Relaxed structures from a DFT study of an O vacancy near the interface of amorphous HfO2 on amorphous In2O3

They can include metastable forms and reference structures, such as a clean host or a free molecule. Learned potentials proposed many of the starting structures, and made any amorphous part.

A periodic cell (Hf80In104O315, charge +2), relaxed in HSE06:
499
Lattice="11 11 0 -11 11 0 0 0 26.2338" pbc="T T T"
O -0.148 9.528 0.028
O -0.146 20.489 0.022
O -3.187 14.942 0.072
Hf -3.229 8.13 0.249
Hf 7.644 8.148 0.234
O -1.495 18.104 0.227
O -1.442 7.212 0.341
O 5.781 9.387 0.334
O -5.257 9.467 0.303
O 0.022 4.532 0.387
Hf -5.388 5.506 0.364
O 0.091 15.546 0.384
Hf -5.227 16.404 0.382
In 1.875 5.614 0.537
O 4.015 6.32 0.494
O 3.918 17.464 0.529
In 9.809 11.212 0.65
O -9.94 11.84 0.558
O 1.016 11.875 0.607
In 1.851 16.695 0.561
In -1.191 11.298 0.691
O 7.723 11.799 0.731
O -3.314 12.116 0.876
O 2.743 3.628 0.989
O 2.747 14.671 1.026
O -8.253 9.707 1.083
O 2.709 9.731 1.094
In 4.054 8.206 1.313
In 0.762 2.888 1.413
In -6.777 8.304 1.438
In -5.219 11.334 1.428
In 5.711 11.305 1.423
O -7.133 12.269 1.519
In 0.777 13.928 1.478
O 6.68 6.961 1.608
O -4.42 7.122 1.615
O -2.43 9.492 1.627
O 3.782 12.27 1.623
O 8.666 9.279 1.688
O -1.099 1.941 1.911
In -0.143 8.309 1.882
In -0.264 19.288 1.907
O 1.692 7.228 2.002
O -1.094 13.012 2.003
In 7.941 13.852 2.049
O 5.601 15.617 2.133
O 1.539 18.221 2.064
O -5.344 15.525 2.17
In -3.077 13.872 2.262
In -8.879 11.149 2.444
In 2.109 11.176 2.478
O 6.123 13.008 2.615
In -6.788 14.046 2.722
In 4.222 14.077 2.712
O -4.903 12.97 2.776
O -2.675 4.731 2.921
O 1.038 4.755 2.873
O 1.008 15.735 2.932
O 0.231 21.137 3.041
O 0.269 10.101 3.056
O -2.678 15.724 3.107
O -5.366 10.172 3.247
O 1.384 1.95 3.26
O 4.277 7.571 3.323
O 5.687 10.23 3.293
O 1.371 12.96 3.339
In -4.374 5.908 3.436
O -6.778 7.564 3.387
In -3.494 9.24 3.356
In 7.524 9.234 3.379
In -4.424 16.915 3.484
In -0.818 5.319 3.582
O -0.873 7.429 3.685
In -0.802 16.333 3.722
In 2.413 6.43 3.774
In 2.369 17.445 3.798
O -0.895 18.442 3.779
In -0.713 1.462 3.947
In -0.69 12.525 4.025
O 8.255 13.06 4.111
O 3.514 4.524 4.154
O -2.729 13.04 4.245
O 3.512 15.526 4.178
O -3.724 7.571 4.428
O 7.224 7.588 4.474
O -8.333 10.57 4.497
O 2.695 10.572 4.518
In 1.606 3.606 4.639
In 6.357 11.982 4.582
In -4.692 11.944 4.661
O -6.702 13.032 4.684
O 4.377 13.036 4.657
In 1.625 14.62 4.698
O -0.532 3.428 4.768
In 4.257 9.067 4.822
In -6.791 9.069 4.862
O 7.946 10.491 4.945
O -0.514 14.461 4.89
In 0.818 9.576 5.033
O -3.124 10.456 4.975
In 0.784 20.57 5.013
O 2.27 8.035 5.241
O 2.243 19.048 5.286
O -4.548 5.018 5.404
O -4.585 16.021 5.445
O 1.312 5.584 5.544
In -2.683 3.58 5.571
O -1.741 5.48 5.614
In -1.993 7.501 5.63
In -2.723 14.607 5.649
O 1.291 16.599 5.578
O -0.278 0.457 5.678
O -0.277 11.442 5.704
O -1.769 16.497 5.731
In -2.022 18.519 5.667
In -6.215 14.734 5.838
In 4.826 14.743 5.82
In -7.822 11.882 6.146
In 3.229 11.878 6.142
O -5.932 10.711 6.169
O 5.105 10.711 6.167
O 6.703 13.398 6.239
O -4.362 13.409 6.275
O 1.803 2.542 6.408
O -0.629 8.889 6.437
O 1.84 13.526 6.449
O -0.624 19.895 6.465
O 4.645 7.943 6.608
O -6.359 7.951 6.636
In -2.006 10.531 6.679
In 9.012 10.541 6.68
In -0.21 4.925 6.952
In 2.631 6.739 6.96
In -0.22 15.918 7.035
In 2.625 17.734 6.995
In -4.974 6.362 7.137
O 4.17 5.231 7.217
In 6.011 6.358 7.173
O -3.392 7.847 7.151
O 7.601 7.873 7.19
O 4.198 16.236 7.207
O -1.353 3.127 7.435
In 0.338 1.575 7.528
In 0.345 12.564 7.547
O -6.821 13.354 7.488
O 4.23 13.367 7.459
O -1.376 14.097 7.46
O -9.107 10.908 7.629
O 1.895 10.894 7.619
In 5.729 9.344 7.873
In -5.294 9.357 7.892
In -5.027 12.384 7.927
In 6.01 12.372 7.882
O 1.557 5.001 8.116
O -3.609 10.768 8.075
O 7.413 10.766 8.066
O 1.588 16.008 8.138
O -0.953 6.404 8.257
O -0.904 17.423 8.33
O -0.879 11.093 8.394
O 10.137 11.102 8.393
O 1.653 7.685 8.506
In 2.958 3.621 8.572
O -3.727 5.142 8.602
In 0.401 9.305 8.578
In 2.972 14.594 8.552
O -3.708 16.142 8.592
O 1.688 18.682 8.564
In 0.406 20.283 8.59
O -6.298 10.963 9.032
O 4.713 10.957 8.994
In -2.734 7.161 9.057
O -5.028 7.681 9.108
O 5.934 7.654 9.091
In -2.706 18.16 9.072
O 1.498 2.165 9.355
In -2.282 3.518 9.35
O 1.526 13.143 9.373
In -2.277 14.481 9.369
In 0.659 6.073 9.636
In 2.683 11.333 9.604
In -8.333 11.362 9.621
O -4.385 13.373 9.64
O 6.621 13.367 9.612
O -1.429 8.86 9.669
In 0.712 17.048 9.716
O -1.411 19.861 9.679
In -2.399 10.789 10.01
In 8.627 10.787 9.989
O -0.509 15.317 9.973
O 4.079 4.237 10.143
O -0.556 4.383 10.053
O 4.052 15.201 10.166
In -4.934 15.479 10.171
In 6.039 15.46 10.17
O 1.396 9.946 10.418
O -9.607 9.964 10.433
O -1.677 1.802 10.614
O -1.682 12.769 10.633
O 6.691 9.985 10.802
O -4.335 10.021 10.856
In -5.433 11.829 10.905
In 5.606 11.781 10.853
In 0.351 2.849 11.076
In 0.388 13.873 11.11
O -3.059 7.285 11.157
In -5.309 7.994 11.17
In 5.698 7.992 11.15
O -3.057 18.297 11.155
O -3.175 4.237 11.304
O -7.406 7.425 11.287
O 3.591 7.425 11.274
O 3.637 12.093 11.331
O -7.403 12.177 11.343
O -3.141 15.251 11.29
O 0.48 7.12 11.389
O 0.477 18.146 11.44
O 1.718 4.658 11.528
O 1.679 15.736 11.541
O -5.257 5.883 11.718
O 5.761 5.893 11.714
In -1.291 8.252 11.75
In -1.294 19.262 11.786
In 3.678 5.408 11.923
In 2.006 8.577 11.854
In 2.006 19.586 11.86
In 3.662 16.403 11.951
O -1.989 10.24 12.106
O 9.031 10.27 12.056
In -2.696 13.577 12.42
In 8.27 13.561 12.421
O -4.256 12.197 12.516
O 6.742 12.153 12.492
O 0.944 1.571 12.717
In -3.329 5.847 12.708
O 0.992 12.585 12.748
In -3.306 16.858 12.712
In 0.249 5.453 12.831
O -0.77 3.659 12.871
O -0.75 14.66 12.855
In 3.079 13.168 13.026
In 0.236 16.492 12.953
In -7.982 13.27 13.06
O -6.545 14.711 13.092
O 4.407 14.695 13.125
O -5.157 8.676 13.202
O 5.804 8.702 13.165
O 0.203 9.016 13.219
In 7.2 10.241 13.228
In -3.83 10.27 13.226
O -1.467 6.76 13.34
In 10.496 11.004 13.295
O 0.184 20.056 13.271
In -0.518 10.96 13.355
O -1.485 17.783 13.373
O -7.9 9.096 13.546
O 3.074 9.07 13.571
O -1.717 12.561 14.009
O 9.255 12.556 14.008
O -3.782 14.522 14.13
O 7.166 14.459 14.149
O 1.632 3.859 14.218
O 4.006 6.084 14.156
O 4 17.077 14.181
O 1.562 14.969 14.257
O -4.257 17.042 14.539
Hf 0.103 2.652 14.594
O -4.207 5.996 14.569
O 0.843 6.383 14.597
O -7.334 12.018 14.588
O 3.63 11.992 14.625
Hf 0.136 13.641 14.616
Hf -6.508 8.097 14.716
Hf 4.511 8.102 14.696
O 8.704 9.273 14.688
O 0.79 17.471 14.717
O -2.156 9.24 14.829
In -8.755 10.458 14.822
Hf -5.584 15.349 14.755
Hf 5.39 15.338 14.795
In 2.212 10.412 14.857
Hf -0.548 7.881 14.981
O 0.495 0.559 15.119
O -4.062 11.34 15.148
O 0.496 11.527 15.127
Hf -0.565 19.036 15.086
O 6.872 11.36 15.154
Hf 2.455 5.494 15.483
Hf 2.415 16.502 15.52
O -1.339 3.636 15.649
Hf -3.058 13.248 15.578
Hf 7.913 13.221 15.602
O -1.306 14.665 15.621
O 1.076 8.802 15.731
O 1.17 19.866 15.7
O 6.145 8.432 15.835
O 3.608 3.865 15.91
O -4.896 8.367 15.876
O 3.586 14.872 15.948
O -7.149 9.774 16.07
O 3.825 9.753 16.095
O -1.708 6.527 16.249
Hf -6.056 11.618 16.172
Hf 4.911 11.639 16.206
O -5.089 13.61 16.222
O -1.755 17.563 16.246
O 3.298 7.205 16.291
O 5.882 13.617 16.263
O 3.297 18.205 16.313
Hf -3.823 6.858 16.42
Hf -3.837 17.859 16.397
Hf 8.063 10.085 16.476
Hf -2.82 10.15 16.547
O 0.861 2.458 16.604
O 9.106 11.848 16.589
O -1.87 11.952 16.62
O 0.888 13.422 16.61
O -5.282 5.382 16.679
O -5.292 16.39 16.653
O -0.964 20.424 16.909
O -0.848 9.753 17.215
Hf -1.613 4.734 17.287
O 1.75 5.077 17.345
Hf -1.585 15.762 17.256
Hf 0.044 0.77 17.381
Hf 2.252 8.553 17.354
O -2.963 14.288 17.424
O 1.704 16.06 17.369
Hf 2.226 19.53 17.354
O -2.992 3.258 17.464
O -4.723 10.702 17.46
O 6.235 10.723 17.486
Hf 0.057 11.723 17.465
Hf 2.57 3.118 17.601
O -7.348 12.191 17.588
Hf 2.543 14.116 17.641
O -3.057 8.41 17.732
O 3.676 12.199 17.66
O 7.821 8.39 17.761
O -9.492 10.437 17.833
O 1.627 10.456 17.844
Hf -4.763 15.018 17.943
Hf 6.211 15.017 17.989
O 0.662 7.5 18.15
O 0.633 18.493 18.13
O -3.35 5.642 18.238
O -3.347 16.651 18.194
O -6.609 14.485 18.509
O 4.371 14.489 18.568
O -0.391 4.474 18.795
O -0.421 15.436 18.8
Hf -1.101 19.64 18.792
O 1.461 1.664 18.932
Hf -1.045 8.633 18.888
O 8.468 10.384 18.852
O -0.949 1.575 19.037
O -2.593 10.401 18.959
O 1.471 12.654 18.992
Hf -4.445 9.676 19.12
Hf 6.559 9.692 19.129
O -0.939 12.515 19.136
O -7.88 9.038 19.175
O 3.135 8.976 19.224
Hf 1.22 5.811 19.329
Hf -8.138 11.165 19.298
O -5.151 7.832 19.355
O 5.829 7.859 19.408
Hf 2.917 11.149 19.378
Hf 1.176 16.817 19.36
O 2.098 3.878 19.596
O 2.085 14.88 19.641
O 3.123 17.238 19.59
O 3.213 6.122 19.662
O -6.094 10.735 19.782
O 4.942 10.722 19.925
O -1.925 18.182 19.891
O -1.966 7.197 19.963
O -4.844 15.499 20.006
Hf 0.234 2.918 20.125
O 6.115 15.486 20.09
Hf -3.861 6.381 20.222
Hf 0.206 13.921 20.161
Hf -3.833 17.405 20.159
O -0.453 20.916 20.215
O -0.521 9.878 20.36
Hf 8.922 11.616 20.443
Hf -6.941 14.857 20.449
Hf 4.038 7.628 20.515
Hf -7.016 7.679 20.469
Hf -2.118 11.609 20.518
O -3.832 12.837 20.536
Hf 4.047 14.691 20.528
O 0.514 7.381 20.633
O -7.352 12.776 20.672
O 7.197 12.822 20.656
O 0.511 18.41 20.658
O 3.657 12.715 20.805
O 7.16 10.276 21.07
O 0.298 4.872 21.198
O -3.915 10.302 21.173
O -8.978 10.743 21.241
O 1.931 10.732 21.249
O 0.251 15.898 21.193
O -2.56 5.089 21.283
Hf -5.529 11.931 21.261
O -2.609 16.155 21.32
O -1.372 2.442 21.369
O -1.481 13.486 21.428
O 5.496 6.566 21.483
O -5.553 6.715 21.493
Hf 5.592 11.79 21.541
Hf 0.9 9.044 21.744
Hf 0.839 20.105 21.698
Hf -1.054 6.438 21.834
Hf -3.595 14.498 21.822
Hf -1.11 17.541 21.832
Hf 7.402 14.507 21.88
O 1.14 2.446 21.99
O 3.173 4.731 22.027
O -3.21 7.492 22.05
O 1.043 13.469 22.037
O -5.692 13.993 22.011
O 3.135 15.705 22.004
O -3.224 18.631 21.965
O 2.773 19.088 22.027
O 2.82 8.058 22.058
O 5.341 13.886 22.181
O 9.331 11.095 22.375
O -1.767 11.084 22.492
O -0.946 8.417 22.634
O -0.996 19.534 22.612
Hf -2.821 9.361 22.8
O 4.247 10.954 22.766
O -6.466 11.155 22.807
Hf -8.481 12.078 22.801
Hf 2.43 12.069 22.844
Hf 8.022 9.557 22.884
Hf 1.358 4.417 23.033
Hf 1.242 15.418 23.035
O -4.586 4.864 23.188
O 0.754 6.439 23.176
O 0.644 17.453 23.183
Hf -0.746 1.74 23.288
Hf 6.491 6.795 23.341
O -4.486 15.746 23.277
Hf -4.665 6.858 23.384
Hf -0.869 12.782 23.385
O -3.14 13.382 23.427
O 6.777 11.312 23.543
O 8.208 13.783 23.54
O 6.135 8.826 23.637
O -4.747 9.032 23.623
Hf -6.529 15.383 23.614
Hf 4.378 15.4 23.635
O 1.148 9.026 23.834
O -10.125 11.589 23.826
O -7.96 13.813 23.826
O 2.973 13.813 23.849
O 1.115 20.04 23.812
O 4.557 6.415 23.898
O 0.75 11.623 23.875
O -1.795 17.34 23.877
O 4.457 17.477 23.933
O -0.198 3.583 24.006
O -1.634 6.191 23.955
Hf 2.641 7.279 24.015
O -0.432 14.715 23.963
Hf 2.515 18.284 23.974
Hf 5.003 10.284 24.548
O 2.454 16.208 24.51
O 2.538 5.184 24.553
Hf -6.067 10.196 24.629
Hf -0.494 7.809 24.711
Hf -0.568 18.929 24.667
O -2.391 8.951 24.757
O 8.566 9.024 24.807
O -7.56 8.903 24.901
O -7.826 11.428 24.875
O 3.113 11.447 24.874
O 3.495 8.902 24.959
O 9.38 12.096 25.026
Hf 7.441 12.71 25.111
O -1.717 12.376 25.193
In -1.559 4.6 25.298
O -4.159 6.627 25.375
O -5.283 11.988 25.365
Hf -3.622 13.183 25.356
O -4.135 17.608 25.367
Hf -9.276 10.139 25.538
O -5.833 14.725 25.49
O 4.984 14.914 25.514
In -1.523 16.007 25.477
O 1.286 7.307 25.619
Hf 1.725 10.149 25.552
O 5.478 12.084 25.617
O 1.222 18.339 25.595
In -7.417 13.245 25.858
In 3.57 13.243 25.907
O -3.138 3.54 26.192

A periodic cell (Hf80In104O315), relaxed in HSE06:
499
Lattice="11 11 0 -11 11 0 0 0 26.2338" pbc="T T T"
O -0.114 9.489 0.01
O -0.095 20.506 0.025
Hf -3.281 8.088 0.241
Hf 7.72 8.132 0.236
O -5.141 9.308 0.173
O -1.443 7.114 0.257
O 5.818 9.462 0.283
Hf -5.406 16.49 0.342
O -1.472 18.16 0.287
O 0.008 4.558 0.408
Hf -5.463 5.532 0.35
O 0.044 15.549 0.399
O 3.909 6.461 0.502
In 1.81 5.695 0.551
In 9.858 11.246 0.649
O 1.087 11.84 0.592
O -9.942 11.879 0.567
In 1.809 16.701 0.603
O 3.858 17.504 0.554
In -1.078 11.24 0.703
O 7.754 11.835 0.741
O -3.155 11.867 0.813
O 2.692 3.738 0.991
O 2.745 14.68 1.004
O -8.23 9.741 1.097
O 2.786 9.688 1.112
In -5.33 11.507 1.208
In 4.285 8.291 1.397
In -6.712 8.367 1.413
In 5.746 11.349 1.398
In 0.801 13.918 1.442
In 0.76 2.932 1.461
O -4.501 7.113 1.627
O 6.512 7.144 1.625
O 3.802 12.283 1.608
O -2.328 9.26 1.69
O 8.657 9.317 1.7
O -7.327 12.383 1.705
O -1.103 1.974 1.93
In -0.276 8.287 1.893
O -1.047 13.013 1.949
In -0.28 19.324 1.911
In 7.946 13.877 2.041
O 1.512 7.207 2.061
In -3.032 13.874 2.07
O 5.581 15.617 2.116
O -5.435 15.658 2.138
O 1.49 18.236 2.085
In -8.912 11.172 2.477
In 2.134 11.156 2.459
O 6.13 13.027 2.627
O -4.883 13.075 2.63
In -6.791 14.127 2.736
In 4.215 14.083 2.7
O 0.995 4.735 2.937
O -2.686 4.755 2.94
O 1.015 15.753 2.913
O 0.23 10.148 3.026
O -2.698 15.748 2.999
O -5.367 10.291 3.057
O 0.21 21.152 3.061
O 5.65 10.224 3.248
O 1.301 1.959 3.335
In -3.585 9.27 3.297
O 1.393 12.961 3.312
In -4.403 5.911 3.433
O -6.81 7.628 3.384
O 4.207 7.582 3.379
In 7.487 9.239 3.367
In -4.42 16.935 3.448
In -0.828 16.34 3.641
In -0.84 5.332 3.653
In 2.349 6.453 3.787
O -0.875 7.438 3.777
In 2.357 17.472 3.793
O -0.924 18.446 3.776
In -0.742 1.499 3.974
In -0.69 12.51 3.966
O -2.732 13.057 4.126
O 8.235 13.087 4.132
O 3.485 4.539 4.2
O 3.507 15.533 4.17
O -3.793 7.604 4.409
O 7.206 7.592 4.47
O -8.372 10.586 4.536
O 2.653 10.57 4.519
In -4.683 11.991 4.512
In 6.339 11.991 4.576
In 1.58 3.614 4.686
O -6.65 13.038 4.675
O 4.363 13.029 4.654
In 1.609 14.625 4.667
O -0.533 14.46 4.833
O -0.567 3.456 4.857
In -6.848 9.069 4.892
In 4.198 9.068 4.862
O -3.163 10.474 4.928
O 7.895 10.497 4.949
In 0.757 9.561 4.994
In 0.753 20.593 5.031
O 2.22 8.048 5.281
O 2.203 19.056 5.3
O -4.581 5.021 5.41
O -4.585 16.028 5.422
In -2.711 3.594 5.606
O 1.281 5.595 5.584
In -2.06 7.538 5.607
In -2.714 14.591 5.567
O 1.298 16.595 5.575
O -0.319 0.478 5.707
O -1.8 5.508 5.678
O -0.301 11.463 5.68
O -1.781 16.488 5.677
In -2.034 18.513 5.655
In -6.2 14.741 5.833
In 4.798 14.738 5.817
O -5.952 10.666 6.131
In -7.805 11.892 6.143
In 3.193 11.882 6.135
O 5.062 10.695 6.17
O -4.326 13.391 6.222
O 6.674 13.397 6.255
O -0.672 8.911 6.439
O 1.818 13.538 6.427
O 1.819 2.547 6.451
O -0.66 19.909 6.468
O 4.611 7.934 6.639
In -2.03 10.565 6.634
O -6.403 7.915 6.652
In 8.977 10.553 6.681
In -0.246 4.953 6.996
In 2.606 6.736 6.988
In -0.233 15.928 6.989
In 2.609 17.734 6.997
O 4.169 5.224 7.233
In -4.997 6.345 7.157
In 6.004 6.359 7.157
O -3.432 7.858 7.155
O 7.582 7.865 7.177
O 4.169 16.212 7.223
In 0.322 1.588 7.546
O -1.373 3.129 7.468
In 0.328 12.579 7.533
O -6.794 13.359 7.476
O 4.196 13.357 7.465
O -1.366 14.115 7.454
O -9.125 10.914 7.631
O 1.878 10.918 7.635
In -5.29 9.344 7.86
In 5.695 9.352 7.88
In -5 12.382 7.878
In 5.981 12.38 7.902
O -3.61 10.766 8.047
O 1.55 5.016 8.147
O 7.385 10.769 8.075
O 1.552 16.011 8.142
O -0.945 6.427 8.312
O -0.944 17.42 8.291
O -0.895 11.107 8.373
O 10.112 11.111 8.404
O 1.649 7.697 8.542
In 2.956 3.62 8.552
O -3.736 5.145 8.607
In 0.383 9.309 8.572
In 2.961 14.618 8.551
O -3.734 16.149 8.609
O 1.651 18.692 8.553
In 0.387 20.307 8.589
O -6.292 10.962 8.991
O 4.696 10.964 9.022
In -2.737 7.182 9.06
O -5.048 7.674 9.099
O 5.94 7.676 9.103
In -2.731 18.172 9.07
O 1.506 2.169 9.378
In -2.292 3.514 9.373
O 1.5 13.175 9.369
In -2.292 14.506 9.36
In -8.328 11.357 9.602
In 2.662 11.365 9.618
O -4.38 13.373 9.608
O 6.602 13.372 9.629
In 0.669 6.077 9.697
O -1.424 8.865 9.677
In 0.664 17.076 9.689
O -1.425 19.861 9.683
O -0.556 4.377 10.035
In -2.377 10.796 9.986
In 8.614 10.799 10.002
O -0.562 15.378 10.033
O 4.047 4.202 10.172
O 4.045 15.222 10.164
In -4.966 15.467 10.177
In 6.034 15.468 10.182
O -9.612 9.973 10.433
O 1.378 9.973 10.43
O -1.683 1.806 10.633
O -1.679 12.802 10.627
O -4.306 10.002 10.809
O 6.684 10.007 10.832
In -5.396 11.795 10.854
In 5.585 11.803 10.885
In 0.368 2.899 11.104
In 0.363 13.895 11.099
O -3.063 7.303 11.157
In -5.313 8.001 11.152
In 5.681 7.998 11.157
O -3.067 18.303 11.16
O -3.18 4.248 11.316
O -7.417 7.437 11.266
O 3.579 7.431 11.266
O -7.366 12.113 11.325
O 3.614 12.143 11.344
O -3.181 15.244 11.312
O 0.469 7.156 11.435
O 0.47 18.155 11.431
O 1.675 4.736 11.553
O 1.678 15.73 11.554
O -5.259 5.901 11.713
O 5.738 5.894 11.713
In -1.301 8.267 11.792
In -1.3 19.266 11.796
In 3.657 5.415 11.948
In 2 8.595 11.853
In 3.66 16.423 11.946
In 2.003 19.596 11.858
O -1.96 10.276 12.058
O 9.047 10.276 12.062
In -2.718 13.573 12.432
In 8.284 13.576 12.435
O -4.253 12.166 12.491
O 6.752 12.166 12.505
O 0.987 1.607 12.737
In -3.325 5.876 12.713
O 0.971 12.597 12.728
In -3.326 16.869 12.711
O -0.764 3.679 12.877
In 0.229 5.51 12.943
O -0.762 14.677 12.879
In 0.226 16.507 12.931
In -7.924 13.193 13.021
In 3.05 13.238 13.045
O -6.576 14.702 13.112
O 4.443 14.712 13.106
O -5.174 8.692 13.167
O 5.824 8.686 13.171
In -3.794 10.248 13.222
In 7.206 10.242 13.222
O 0.197 9.058 13.279
In -0.497 11.003 13.306
In 10.502 10.998 13.322
O 0.203 20.054 13.282
O -1.492 6.791 13.377
O -1.492 17.787 13.373
O -7.894 9.094 13.547
O 3.105 9.095 13.538
O -1.723 12.56 14.011
O 9.284 12.564 14.012
O 3.986 6.092 14.157
O -3.812 14.456 14.164
O 7.196 14.46 14.168
O 1.605 14.926 14.24
O 3.985 17.093 14.154
O 1.571 3.974 14.254
Hf 0.128 2.668 14.599
O -4.255 6.001 14.555
O -7.337 12.002 14.6
O 3.656 12.021 14.604
Hf 0.126 13.658 14.603
O -4.255 16.996 14.552
O 0.789 6.47 14.72
Hf -6.49 8.101 14.698
Hf 4.508 8.105 14.699
O -2.264 9.279 14.686
O 8.737 9.278 14.678
O 0.787 17.438 14.717
In -8.752 10.433 14.842
In 2.25 10.447 14.82
Hf -5.599 15.326 14.787
Hf 5.409 15.327 14.789
O 0.518 0.554 15.124
Hf -0.554 8.039 15.11
O 6.906 11.349 15.149
O -4.096 11.351 15.145
O 0.512 11.555 15.119
Hf -0.552 19.027 15.111
Hf 2.429 5.52 15.511
Hf 2.435 16.507 15.51
Hf -3.06 13.208 15.61
Hf 7.944 13.209 15.612
O -1.32 3.635 15.654
O 1.186 8.865 15.718
O -1.319 14.631 15.651
O 1.199 19.833 15.721
O -4.844 8.404 15.819
O 6.157 8.405 15.819
O 3.598 3.876 15.923
O 3.61 14.873 15.929
O -7.139 9.759 16.084
O 3.858 9.767 16.069
Hf -6.065 11.623 16.196
Hf 4.937 11.626 16.194
O -1.761 6.536 16.261
O 3.328 7.21 16.31
O -5.097 13.602 16.26
O 5.909 13.602 16.26
O -1.758 17.531 16.251
O 3.334 18.196 16.313
Hf -3.841 6.84 16.422
Hf -3.839 17.838 16.416
Hf -2.906 10.074 16.481
Hf 8.095 10.071 16.478
O 0.891 2.456 16.602
O -1.859 11.833 16.598
O 9.147 11.831 16.589
O 0.895 13.447 16.607
O -5.281 5.362 16.681
O -5.284 16.364 16.677
O -0.954 9.381 16.926
O -0.952 20.36 16.898
Hf -1.603 4.746 17.285
Hf -1.601 15.742 17.28
Hf 0.086 0.779 17.395
O 1.752 5.076 17.368
Hf 2.27 8.548 17.37
Hf 0.09 11.77 17.406
O 1.747 16.06 17.36
Hf 2.277 19.524 17.383
O -2.961 3.243 17.466
O -4.732 10.711 17.469
O 6.263 10.715 17.475
O -2.963 14.243 17.462
Hf 2.577 3.135 17.628
O -7.352 12.185 17.604
O 3.671 12.168 17.626
Hf 2.58 14.13 17.64
O 7.827 8.374 17.744
O -3.181 8.383 17.753
O -9.482 10.421 17.863
O 1.519 10.423 17.896
Hf -4.757 15.003 17.983
Hf 6.241 14.993 17.985
O 0.679 7.5 18.141
O 0.667 18.487 18.129
O -3.353 5.625 18.232
O -3.344 16.626 18.226
O -6.6 14.464 18.54
O 4.407 14.441 18.555
O -0.385 4.465 18.787
Hf -1.07 8.627 18.835
O 8.504 10.363 18.828
O -0.384 15.445 18.778
Hf -1.068 19.617 18.812
O 1.49 1.678 18.944
O -2.519 10.365 18.871
O -0.914 1.56 19.042
O 1.512 12.678 18.95
Hf -4.419 9.678 19.124
Hf 6.589 9.671 19.117
O -0.906 12.533 19.057
O -7.84 9.043 19.209
O 3.189 9.03 19.184
Hf -8.11 11.158 19.345
Hf 1.214 5.831 19.363
O 5.852 7.842 19.391
O -5.159 7.856 19.408
Hf 2.937 11.151 19.374
Hf 1.212 16.823 19.36
O 2.123 3.894 19.622
O 3.172 6.226 19.62
O 2.142 14.895 19.627
O 3.143 17.282 19.565
O -6.057 10.767 19.807
O -1.95 7.195 19.901
O 4.983 10.706 19.919
O -1.94 18.193 19.905
Hf 0.246 2.931 20.135
Hf 0.254 13.922 20.125
O 6.152 15.447 20.068
O -4.867 15.493 20.054
Hf -3.851 6.386 20.213
Hf -3.841 17.398 20.211
O -0.458 20.895 20.239
O -0.504 9.901 20.287
Hf 8.971 11.578 20.439
Hf -6.971 7.66 20.52
Hf 4.037 7.671 20.51
Hf -2.058 11.594 20.466
Hf 4.113 14.648 20.525
Hf -6.918 14.755 20.498
O 0.498 7.418 20.648
O -3.783 12.821 20.619
O 7.237 12.775 20.613
O 0.507 18.413 20.643
O -7.33 12.739 20.732
O 3.681 12.685 20.787
O 7.216 10.225 21.06
O -3.882 10.293 21.11
O 0.293 4.901 21.184
O -9.022 10.747 21.24
O 1.95 10.732 21.209
O 0.294 15.898 21.169
O -2.567 5.122 21.287
O -1.379 13.453 21.349
O -2.571 16.123 21.304
O -1.379 2.453 21.354
Hf -5.468 11.851 21.376
O -5.516 6.615 21.502
O 5.489 6.64 21.507
Hf 5.654 11.753 21.541
Hf 0.857 9.088 21.742
Hf 0.869 20.083 21.734
Hf -1.1 6.526 21.842
Hf 7.46 14.47 21.839
Hf -1.083 17.523 21.845
Hf -3.562 14.496 21.872
O 1.119 2.452 22.002
O 3.182 4.719 22.001
O -3.189 7.571 22.005
O 2.792 8.06 22.038
O 1.113 13.464 21.995
O 3.217 15.693 21.976
O -3.186 18.57 22.016
O 5.395 13.827 22.134
O -5.653 13.902 22.096
O 2.794 19.065 22.053
O -1.725 11.123 22.429
O 9.372 11.09 22.382
O -0.989 8.515 22.649
O -0.97 19.503 22.638
O 4.282 10.923 22.741
O -6.61 11.022 22.756
Hf -8.465 12.081 22.829
Hf 2.506 12.057 22.814
Hf -2.963 9.536 22.92
Hf 8.062 9.54 22.894
Hf 1.318 4.44 23.024
Hf 1.336 15.442 23.001
O -4.537 4.757 23.191
O 0.666 6.457 23.199
O -4.534 15.77 23.226
O 0.701 17.455 23.162
Hf -0.734 1.762 23.297
Hf -0.722 12.786 23.279
Hf -4.51 6.77 23.379
Hf 6.472 6.8 23.38
O -4.884 8.808 23.537
O 6.804 11.292 23.518
O -2.791 13.698 23.509
O 8.234 13.723 23.5
O 6.169 8.824 23.641
Hf -6.566 15.388 23.631
Hf 4.443 15.386 23.632
O 1.163 9.018 23.823
O 0.843 11.572 23.792
O -7.991 13.822 23.846
O 3.028 13.8 23.824
O 1.148 20.033 23.837
O -1.752 6.238 23.894
O -10.093 11.604 23.873
O -1.717 17.263 23.921
O -0.236 3.631 24.006
O 4.558 6.424 23.958
Hf 2.627 7.304 24.003
O -4.153 11.237 23.977
O -0.241 14.661 23.978
O 4.569 17.426 23.985
Hf 2.607 18.288 24.017
O 2.505 5.223 24.502
Hf 5.043 10.296 24.548
O 2.519 16.207 24.485
Hf -5.93 10.188 24.588
Hf -0.52 7.846 24.688
Hf -0.519 18.879 24.7
O -2.436 8.924 24.792
O 8.59 8.994 24.807
O -7.517 8.916 24.909
O 3.527 8.915 24.907
O 3.159 11.43 24.879
O -7.721 11.457 24.904
O 9.4 12.081 25.02
O -1.501 12.198 25.093
Hf 7.477 12.737 25.111
Hf -3.405 12.734 25.189
In -1.57 4.734 25.345
O -4.099 6.509 25.408
In -1.542 15.752 25.355
O -4.106 17.561 25.41
Hf -9.213 10.169 25.534
O -5.984 14.847 25.517
O 4.992 14.896 25.526
O 1.294 7.359 25.6
Hf 1.796 10.085 25.556
O 5.516 12.118 25.589
O 1.252 18.299 25.593
In 3.581 13.24 25.889
In -7.461 13.272 25.95
O -3.09 3.534 26.176
O -3.094 14.618 26.22
